Relaxed crystal structures

Ca3P2 (Ia-3), relaxed in r2SCAN:
{"group": "Ia-3", "cell": {"a": 13.403}, "sites": [["Ca", "48e", 0.098, 0.1381, 0.6321], ["P", "8a", 0, 0, 0], ["P", "24d", 0.2844, 0, 0.25]]}

Ca3P2 (R-3c), relaxed in r2SCAN:
{"group": "R-3c", "cell": {"a": 7.28, "c": 18.957}, "sites": [["Ca", "18e", 0.2918, 0, 0.25], ["P", "12c", 0, 0, 0.3559]]}

Ca3P2 (C2/m), relaxed in r2SCAN:
{"group": "C2/m", "cell": {"a": 17.127, "b": 4.461, "c": 10.806, "beta": 98.58}, "sites": [["Ca", "2a", 0, 0, 0], ["Ca", "4i", 0.0285, 0, 0.66], ["Ca", "4i", 0.2932, 0, 0.3744], ["Ca", "4i", 0.3265, 0, 0.0277], ["Ca", "4i", 0.3713, 0, 0.7136], ["P", "4i", 0.139, 0, 0.4828], ["P", "4i", 0.1827, 0, 0.1368], ["P", "4i", 0.4668, 0, 0.1854]]}

Mg3P2 (P42/nmc), relaxed in r2SCAN:
{"group": "P4_2/nmc", "origin": 1, "cell": {"a": 8.484, "c": 12.096}, "sites": [["Mg", "8g", 0, 0.2244, 0.1083], ["Mg", "8g", 0, 0.28, 0.3715], ["Mg", "8g", 0, 0.243, 0.6313], ["P", "4c", 0, 0, 0.2527], ["P", "4d", 0, 0.5, 0.2294], ["P", "8f", 0.2577, 0.2577, 0]]}

Sr3P2 (Ia-3), relaxed in r2SCAN:
{"group": "Ia-3", "cell": {"a": 14.242}, "sites": [["Sr", "48e", 0.097, 0.1388, 0.6323], ["P", "8a", 0, 0, 0], ["P", "24d", 0.2867, 0, 0.25]]}

Sr3P2 (C2/m), relaxed in r2SCAN:
{"group": "C2/m", "cell": {"a": 18.224, "b": 4.73, "c": 11.503, "beta": 98.68}, "sites": [["Sr", "2a", 0, 0, 0], ["Sr", "4i", 0.028, 0, 0.6588], ["Sr", "4i", 0.2925, 0, 0.3746], ["Sr", "4i", 0.3266, 0, 0.0292], ["Sr", "4i", 0.3712, 0, 0.7146], ["P", "4i", 0.1398, 0, 0.483], ["P", "4i", 0.182, 0, 0.1361], ["P", "4i", 0.4674, 0, 0.1858]]}
